Relaxed structures: Fm-3m TiN(100) on P-421m BaTe3(100)

12 cells of TiN(100) on 3 of BaTe3(100), with [011] along [01-1]; the film is strained by +2.0% and −3.5% in the plane and +0.4% along its normal. The learned potential PET-MAD placed the film on the substrate, for up to three pairs of terminations. DFT then relaxed up to 6 Å on each side of the interface, with the rest of the substrate held and the rest of the film rigid, and the same atoms of each slab alone.

The interface (18 Ba, 72 N, 54 Te and 72 Ti atoms), relaxed in r2SCAN+rVV10:
216
Lattice="4.4264 7.9709 0 -8.8528 7.9709 0 0 0 50.4" pbc="T T F"
Te -6.674 9.953 6.755
Te -2.248 9.953 6.755
Te 2.178 9.953 6.755
Te -4.922 8.311 8.192
Te -0.496 8.311 8.192
Te 3.931 8.311 8.192
Ba 0.004 3.974 8.754
Ba -4.422 11.945 8.754
Ba 0.004 11.945 8.754
Te -6.599 6.573 9.815
Te -2.173 6.573 9.815
Te 2.253 6.573 9.815
Te -2.204 2.357 10.88
Te -6.63 10.328 10.88
Te -2.204 10.328 10.88
Ba 0 0 12.43
Te -3.889 3.985 12.43
Te 0.537 3.985 12.43
Ba -4.426 7.971 12.43
Ba 0 7.971 12.43
Te -3.889 11.956 12.43
Te -2.229 5.586 14.031
Te 2.197 5.586 14.031
Te -2.229 13.557 14.031
Te -6.624 9.572 14.815
Te -2.197 9.572 14.815
Te 2.229 9.572 14.815
Ba -4.426 3.985 16.415
Ba 0 3.985 16.415
Te -4.964 7.971 16.415
Te -0.537 7.971 16.415
Te 3.889 7.971 16.415
Ba -4.426 11.956 16.415
Te -6.624 6.37 18.016
Te -2.197 6.37 18.016
Te 2.229 6.37 18.016
Te -2.229 2.385 18.8
Te -6.655 10.356 18.8
Te -2.229 10.356 18.8
Ba 0 0 20.401
Te -3.889 3.985 20.401
Te 0.537 3.985 20.401
Ba -4.426 7.971 20.401
Ba 0 7.971 20.401
Te -3.889 11.956 20.401
Te -2.229 5.586 22.002
Te 2.197 5.586 22.002
Te -2.229 13.557 22.002
Te -6.624 9.572 22.786
Te -2.197 9.572 22.786
Te 2.229 9.572 22.786
Ba -4.426 3.985 24.386
Ba 0 3.985 24.386
Te -4.964 7.971 24.386
Te -0.537 7.971 24.386
Te 3.889 7.971 24.386
Ba -4.426 11.956 24.386
Te -2.179 6.369 25.972
Te 2.251 6.357 25.979
Te -6.527 6.24 26.057
Te -2.273 10.867 26.87
Te -6.814 10.84 27.276
Te -2.123 2.974 27.395
Ba -4.406 8.427 27.803
Ba -0.013 8.455 27.795
Ba -0.095 0.228 27.994
Te 0.101 4.422 28.795
Te -2.604 5.899 30.037
Te 1.85 6.706 30.123
Te -6.546 7.328 30.405
Te -2.171 8.631 30.423
Te -3.255 12.784 30.38
Ti 1.572 6.78 32.87
N 0.643 2.138 32.959
N -1.946 3.459 32.956
N -4.544 4.792 32.979
N 2.118 4.771 32.989
Ti -2.516 5.458 32.974
N -0.465 6.126 32.986
Ti -5.105 6.795 33.05
N 3.619 7.456 32.988
Ti -7.653 8.115 33.035
Ti -1.007 8.131 33.031
N -5.606 8.81 33.036
N 1.009 8.796 32.979
N -1.556 10.147 33.046
N -4.176 11.392 33.036
Ti -2.136 12.11 33.016
Ti -4.687 13.414 32.977
Ti -1.391 1.466 33.094
Ti 0.086 4.133 33.07
N -3.083 7.425 33.091
Ti -3.585 9.425 33.064
Ti -6.183 10.77 33.12
Ti 0.453 10.782 33.109
N -2.677 14.097 33.156
N -1.393 1.471 35.074
Ti 0.637 2.127 35.124
Ti -1.942 3.489 35.117
N 0.09 4.133 35.064
Ti -4.534 4.808 35.13
Ti 2.117 4.83 35.119
N -2.494 5.455 35.075
Ti -0.462 6.135 35.103
N -5.08 6.786 35.097
N 1.563 6.788 35.062
Ti -3.037 7.428 35.126
Ti 3.592 7.431 35.114
N -7.662 8.12 35.092
N -1.017 8.116 35.08
Ti 1.006 8.743 35.117
Ti -5.617 8.772 35.14
N -3.6 9.441 35.097
Ti -1.574 10.112 35.132
N -6.184 10.776 35.093
N 0.459 10.771 35.086
Ti -4.151 11.444 35.131
N -2.126 12.101 35.097
N -4.714 13.425 35.066
Ti -2.7 14.092 35.143
Ti -1.391 1.473 37.182
N 0.638 2.139 37.249
N -1.94 3.466 37.245
Ti 0.09 4.131 37.18
N 2.114 4.796 37.247
Ti -2.496 5.454 37.205
N -0.465 6.122 37.244
Ti -5.078 6.787 37.212
Ti 1.568 6.787 37.214
N 3.59 7.451 37.247
Ti -7.661 8.121 37.208
Ti -1.019 8.116 37.196
N 1.011 8.779 37.246
Ti -3.601 9.444 37.211
Ti -6.189 10.774 37.199
Ti 0.462 10.773 37.193
Ti -2.124 12.099 37.219
Ti -4.713 13.426 37.208
N -4.524 4.793 37.255
N -3.047 7.451 37.257
N -5.631 8.78 37.26
N -1.571 10.108 37.255
N -4.154 11.437 37.255
N -2.682 14.093 37.266
N -1.387 1.473 39.332
N 0.089 4.13 39.332
N -2.493 5.458 39.332
N -5.075 6.787 39.332
N 1.564 6.787 39.332
N -7.657 8.115 39.332
N -1.018 8.115 39.332
N -3.6 9.444 39.332
N -6.182 10.772 39.332
N 0.458 10.772 39.332
N -2.124 12.101 39.332
N -4.706 13.429 39.332
Ti 0.64 2.138 39.361
Ti -1.942 3.467 39.361
Ti -4.524 4.795 39.361
Ti 2.116 4.795 39.361
Ti -0.466 6.124 39.361
Ti -3.049 7.452 39.361
Ti 3.591 7.452 39.361
Ti -5.631 8.781 39.361
Ti 1.009 8.781 39.361
Ti -1.573 10.109 39.361
Ti -4.155 11.438 39.361
Ti -2.68 14.095 39.361
Ti -1.388 1.473 41.446
Ti 0.088 4.13 41.446
Ti -2.495 5.458 41.446
Ti -5.077 6.787 41.446
Ti 1.563 6.787 41.446
Ti -7.659 8.115 41.446
Ti -1.019 8.115 41.446
Ti -3.601 9.444 41.446
Ti -6.183 10.772 41.446
Ti 0.456 10.772 41.446
Ti -2.126 12.101 41.446
Ti -4.708 13.429 41.446
N 0.643 2.136 41.467
N -1.94 3.465 41.467
N -4.522 4.793 41.467
N 2.118 4.793 41.467
N -0.464 6.122 41.467
N -3.046 7.45 41.467
N 3.593 7.45 41.467
N -5.628 8.779 41.467
N 1.011 8.779 41.467
N -1.571 10.107 41.467
N -4.153 11.436 41.467
N -2.677 14.093 41.467
Ti 0.642 2.137 43.454
Ti -1.94 3.465 43.454
Ti -4.522 4.794 43.454
Ti 2.118 4.794 43.454
Ti -0.465 6.122 43.454
Ti -3.047 7.451 43.454
Ti 3.593 7.451 43.454
Ti -5.629 8.779 43.454
Ti 1.011 8.779 43.454
Ti -1.571 10.108 43.454
Ti -4.153 11.436 43.454
Ti -2.678 14.093 43.454
N -1.386 1.474 43.644
N 0.09 4.131 43.644
N -2.492 5.46 43.644
N -5.074 6.788 43.644
N 1.565 6.788 43.644
N -7.657 8.117 43.644
N -1.017 8.117 43.644
N -3.599 9.445 43.644
N -6.181 10.774 43.644
N 0.458 10.774 43.644
N -2.124 12.102 43.644
N -4.706 13.431 43.644

The strained slab of Fm-3m TiN(100) alone (72 N and 72 Ti atoms), relaxed in r2SCAN+rVV10:
144
Lattice="4.4264 7.9709 0 -8.8528 7.9709 0 0 0 24" pbc="T T F"
N 0.642 2.143 6.659
N -1.94 3.472 6.659
N -4.522 4.8 6.659
N 2.117 4.8 6.659
N -0.465 6.129 6.659
N -3.047 7.457 6.659
N 3.593 7.457 6.659
N -5.629 8.786 6.659
N 1.011 8.786 6.659
N -1.571 10.114 6.659
N -4.153 11.442 6.659
N -2.678 14.099 6.659
Ti -1.386 1.479 6.838
Ti 0.089 4.136 6.838
Ti -2.493 5.464 6.838
Ti -5.075 6.793 6.838
Ti 1.564 6.793 6.838
Ti -7.657 8.121 6.838
Ti -1.018 8.121 6.838
Ti -3.6 9.45 6.838
Ti -6.182 10.778 6.838
Ti 0.458 10.778 6.838
Ti -2.124 12.107 6.838
Ti -4.706 13.435 6.838
N -1.387 1.479 8.816
N 0.089 4.136 8.816
N -2.493 5.465 8.816
N -5.075 6.793 8.816
N 1.565 6.793 8.816
N -7.657 8.121 8.816
N -1.018 8.121 8.816
N -3.6 9.45 8.816
N -6.182 10.778 8.816
N 0.458 10.778 8.816
N -2.124 12.107 8.816
N -4.706 13.435 8.816
Ti 0.642 2.143 8.854
Ti -1.94 3.472 8.854
Ti -4.522 4.8 8.854
Ti 2.118 4.8 8.854
Ti -0.464 6.129 8.854
Ti -3.046 7.457 8.854
Ti 3.593 7.457 8.854
Ti -5.628 8.786 8.854
Ti 1.011 8.786 8.854
Ti -1.571 10.114 8.854
Ti -4.153 11.443 8.854
Ti -2.678 14.1 8.854
Ti -1.386 1.479 10.91
Ti 0.09 4.136 10.91
Ti -2.493 5.464 10.91
Ti -5.075 6.793 10.91
Ti 1.565 6.793 10.91
Ti -7.657 8.121 10.909
Ti -1.017 8.121 10.91
Ti -3.599 9.45 10.91
Ti -6.181 10.778 10.91
Ti 0.458 10.778 10.91
Ti -2.124 12.107 10.91
Ti -4.706 13.435 10.909
N 0.643 2.143 10.971
N -1.939 3.472 10.971
N -4.521 4.8 10.971
N 2.118 4.8 10.971
N -0.464 6.129 10.971
N -3.046 7.457 10.971
N 3.594 7.457 10.971
N -5.628 8.786 10.971
N 1.012 8.786 10.971
N -1.57 10.114 10.971
N -4.152 11.443 10.971
N -2.677 14.099 10.971
N -1.385 1.479 13.047
N 0.091 4.136 13.047
N -2.491 5.464 13.047
N -5.074 6.793 13.047
N 1.566 6.793 13.047
N -7.656 8.121 13.047
N -1.016 8.121 13.047
N -3.598 9.45 13.047
N -6.18 10.778 13.047
N 0.459 10.778 13.047
N -2.123 12.106 13.047
N -4.705 13.435 13.047
Ti 0.642 2.144 13.077
Ti -1.94 3.473 13.077
Ti -4.522 4.801 13.077
Ti 2.117 4.801 13.077
Ti -0.465 6.129 13.077
Ti -3.047 7.458 13.077
Ti 3.593 7.458 13.077
Ti -5.629 8.787 13.077
Ti 1.011 8.786 13.077
Ti -1.571 10.115 13.077
Ti -4.153 11.444 13.077
Ti -2.678 14.1 13.077
Ti -1.386 1.478 15.162
N 0.644 2.142 15.182
N -1.938 3.471 15.182
Ti 0.089 4.135 15.162
N -4.52 4.799 15.182
N 2.12 4.799 15.182
Ti -2.493 5.464 15.162
N -0.462 6.128 15.182
Ti -5.075 6.792 15.162
Ti 1.565 6.792 15.162
N -3.045 7.456 15.182
N 3.595 7.456 15.182
Ti -7.657 8.121 15.162
Ti -1.017 8.121 15.162
N -5.626 8.785 15.182
N 1.013 8.785 15.182
Ti -3.599 9.449 15.162
N -1.569 10.113 15.182
Ti -6.181 10.778 15.162
Ti 0.458 10.778 15.162
N -4.151 11.442 15.182
Ti -2.124 12.106 15.162
Ti -4.706 13.435 15.162
N -2.676 14.099 15.182
Ti 0.644 2.143 17.17
Ti -1.938 3.471 17.17
Ti -4.52 4.8 17.17
Ti 2.119 4.8 17.17
Ti -0.463 6.128 17.17
Ti -3.045 7.457 17.17
Ti 3.595 7.457 17.17
Ti -5.627 8.785 17.17
Ti 1.013 8.785 17.17
Ti -1.569 10.113 17.17
Ti -4.151 11.442 17.17
Ti -2.676 14.099 17.17
N -1.384 1.48 17.36
N 0.091 4.137 17.36
N -2.491 5.466 17.36
N -5.073 6.794 17.36
N 1.567 6.794 17.36
N -7.655 8.123 17.36
N -1.015 8.123 17.36
N -3.597 9.451 17.36
N -6.179 10.779 17.36
N 0.46 10.779 17.36
N -2.122 12.108 17.36
N -4.704 13.436 17.36
